Relaxed structures from a DFT study of these cases:
- Mo in place of one Rh atom 0.2 Å below the Al/Rh-terminated RhAl(110) surface
- Mo in place of one Rh atom 2.3 Å below the Al/Rh-terminated RhAl(110) surface
- Mo in place of one Rh atom 4.3 Å below the Al/Rh-terminated RhAl(110) surface

They can include metastable forms, forms that only their symmetry keeps from distorting, and reference structures, such as a clean host or a free molecule. Many lattices were held, and may come from another functional. Learned potentials proposed many of the starting structures, and made any amorphous part.

A slab (36 Al, 1 Mo and 35 Rh atoms), relaxed in rev-vdW-DF2 with the first 24 atoms held:
72
Lattice="8.9631 0 0 -2.9877 8.4505 0 0 0 24.1" pbc="T T F"
Rh 4.482 0 5.5
Al 1.992 0.704 5.5
Rh -0.498 1.408 5.5
Al 5.975 2.113 5.5
Rh 3.486 2.817 5.5
Al 0.996 3.521 5.5
Rh -1.494 4.225 5.5
Al 4.979 4.929 5.5
Rh 2.49 5.634 5.5
Al 0 6.338 5.5
Rh -2.49 7.042 5.5
Al 3.984 7.746 5.5
Al 0 0 7.613
Rh 6.473 0.704 7.613
Al 3.984 1.408 7.613
Rh 1.494 2.113 7.613
Al -0.996 2.817 7.613
Rh 5.477 3.521 7.613
Al 2.988 4.225 7.613
Rh 0.498 4.929 7.613
Al -1.992 5.634 7.613
Rh 4.482 6.338 7.613
Al 1.992 7.042 7.613
Rh -0.498 7.746 7.613
Rh 4.482 0 9.72
Al 1.992 0.704 9.712
Rh -0.499 1.409 9.72
Al 5.975 2.113 9.713
Rh 3.488 2.818 9.72
Al 0.997 3.52 9.709
Rh 7.467 4.224 9.718
Al 4.979 4.929 9.713
Rh 2.492 5.634 9.717
Al -0.001 6.339 9.709
Rh 6.471 7.041 9.72
Al 3.984 7.746 9.713
Al 0.002 0 11.84
Rh 6.473 0.704 11.816
Al 3.981 1.408 11.84
Rh 1.496 2.115 11.817
Al -0.995 2.821 11.845
Rh 5.479 3.522 11.822
Al 2.987 4.228 11.846
Rh 0.498 4.929 11.797
Al -1.991 5.631 11.846
Rh 4.479 6.337 11.822
Al 1.991 7.038 11.844
Rh -0.5 7.744 11.816
Rh 4.473 0.003 13.894
Rh -0.49 1.406 13.894
Rh 3.489 2.811 13.902
Rh -1.475 4.233 13.905
Rh 2.47 5.626 13.905
Rh 6.47 7.048 13.902
Al 1.992 0.704 13.97
Al 5.981 2.115 13.96
Al 0.992 3.538 13.965
Al 4.979 4.929 13.971
Al 0.004 6.322 13.964
Al 3.978 7.744 13.96
Rh 6.474 0.705 15.947
Rh 1.485 2.155 15.953
Rh 5.473 3.502 15.958
Rh 4.485 6.357 15.958
Rh -0.488 7.704 15.954
Al 0.027 0.018 16.146
Al 3.958 1.39 16.146
Al 7.935 2.777 16.166
Al 3.05 4.226 16.169
Mo 0.498 4.931 16.197
Al 6.908 5.633 16.169
Al 2.025 7.083 16.167

A slab (36 Al, 1 Mo and 35 Rh atoms), relaxed in rev-vdW-DF2 with the first 24 atoms held:
72
Lattice="8.9631 0 0 -2.9877 8.4505 0 0 0 24.1" pbc="T T F"
Rh 4.482 0 5.5
Al 1.992 0.704 5.5
Rh -0.498 1.408 5.5
Al 5.975 2.113 5.5
Rh 3.486 2.817 5.5
Al 0.996 3.521 5.5
Rh -1.494 4.225 5.5
Al 4.979 4.929 5.5
Rh 2.49 5.634 5.5
Al 0 6.338 5.5
Rh -2.49 7.042 5.5
Al 3.984 7.746 5.5
Al 0 0 7.613
Rh 6.473 0.704 7.613
Al 3.984 1.408 7.613
Rh 1.494 2.113 7.613
Al -0.996 2.817 7.613
Rh 5.477 3.521 7.613
Al 2.988 4.225 7.613
Rh 0.498 4.929 7.613
Al -1.992 5.634 7.613
Rh 4.482 6.338 7.613
Al 1.992 7.042 7.613
Rh -0.498 7.746 7.613
Al 1.996 0.706 9.713
Rh -0.498 1.408 9.716
Al 5.972 2.111 9.713
Rh 3.484 2.821 9.722
Al 0.996 3.524 9.72
Rh 7.466 4.223 9.711
Al 4.977 4.932 9.72
Rh 2.49 5.634 9.714
Al 0.003 6.335 9.719
Rh -2.486 7.044 9.711
Al 3.984 7.743 9.719
Rh 1.496 8.446 9.722
Rh 6.472 0.709 11.818
Al 3.984 1.408 11.845
Rh 1.496 2.108 11.818
Al -0.996 2.819 11.834
Rh 5.481 3.515 11.815
Rh 0.485 4.925 11.815
Al -1.991 5.634 11.835
Rh 4.495 6.343 11.815
Rh -0.501 7.753 11.816
Al -2.986 8.449 11.834
Al 2.984 4.24 11.869
Al 1.996 7.027 11.869
Rh 4.471 0.012 13.914
Rh -0.498 1.409 13.898
Rh 3.497 2.805 13.914
Rh 7.461 4.216 13.903
Rh -2.481 7.051 13.903
Al 2.001 0.711 13.971
Al 5.967 2.106 13.971
Al 0.982 3.495 13.965
Al 5.015 4.92 13.966
Al -0.035 6.348 13.965
Al 3.998 7.772 13.965
Mo 2.49 5.633 14.059
Rh 6.474 0.704 15.978
Rh 1.494 2.114 15.979
Rh 5.487 3.515 15.979
Rh 0.47 4.917 16.002
Rh 4.51 6.351 16.002
Rh -0.508 7.753 15.979
Al 0.003 0.019 16.137
Al 7.964 2.799 16.136
Al -1.992 5.634 16.125
Al 3.984 1.409 16.153
Al 3.011 4.181 16.261
Al 1.968 7.088 16.26

A slab (36 Al, 1 Mo and 35 Rh atoms), relaxed in rev-vdW-DF2 with the first 24 atoms held:
72
Lattice="8.9631 0 0 -2.9877 8.4505 0 0 0 24.1" pbc="T T F"
Rh 4.482 0 5.5
Al 1.992 0.704 5.5
Rh -0.498 1.408 5.5
Al 5.975 2.113 5.5
Rh 3.486 2.817 5.5
Al 0.996 3.521 5.5
Rh -1.494 4.225 5.5
Al 4.979 4.929 5.5
Rh 2.49 5.634 5.5
Al 0 6.338 5.5
Rh -2.49 7.042 5.5
Al 3.984 7.746 5.5
Al 0 0 7.613
Rh 6.473 0.704 7.613
Al 3.984 1.408 7.613
Rh 1.494 2.113 7.613
Al -0.996 2.817 7.613
Rh 5.477 3.521 7.613
Al 2.988 4.225 7.613
Rh 0.498 4.929 7.613
Al -1.992 5.634 7.613
Rh 4.482 6.338 7.613
Al 1.992 7.042 7.613
Rh -0.498 7.746 7.613
Rh 4.487 0.009 9.716
Al 1.992 0.704 9.731
Rh 8.46 1.399 9.716
Al 5.975 2.115 9.723
Rh 3.493 2.811 9.715
Al 0.996 3.526 9.721
Rh 7.436 4.212 9.692
Al 4.98 4.93 9.722
Rh 2.524 5.647 9.692
Al 0.001 6.333 9.721
Rh 6.467 7.048 9.715
Al 3.985 7.745 9.723
Rh 6.474 0.704 11.839
Rh 1.5 2.091 11.833
Al 7.959 2.814 11.848
Rh 5.464 3.516 11.843
Al 2.997 4.228 11.85
Rh 4.496 6.343 11.843
Al 2.001 7.045 11.847
Rh -0.503 7.769 11.833
Al 0.013 0.005 11.851
Al 3.972 1.405 11.851
Mo 0.499 4.929 11.858
Al 6.964 5.631 11.85
Rh 4.486 0.003 13.927
Rh 8.462 1.406 13.927
Rh 3.488 2.813 13.93
Rh -2.491 7.046 13.93
Al 1.993 0.705 13.971
Al 5.967 2.111 13.994
Al 0.993 3.529 14.005
Rh 7.425 4.207 13.954
Al 4.98 4.93 14.003
Rh 2.536 5.652 13.954
Al 0.003 6.33 14.005
Al 3.993 7.749 13.995
Rh 6.474 0.705 15.991
Rh 1.495 2.11 15.988
Rh 5.456 3.512 16.014
Rh 0.498 4.93 16.019
Rh 4.503 6.348 16.015
Rh -0.499 7.75 15.988
Al 0.004 0.011 16.158
Al 3.98 1.398 16.158
Al 7.959 2.826 16.159
Al 2.978 4.243 16.153
Al -1.982 5.617 16.153
Al 2 7.034 16.159
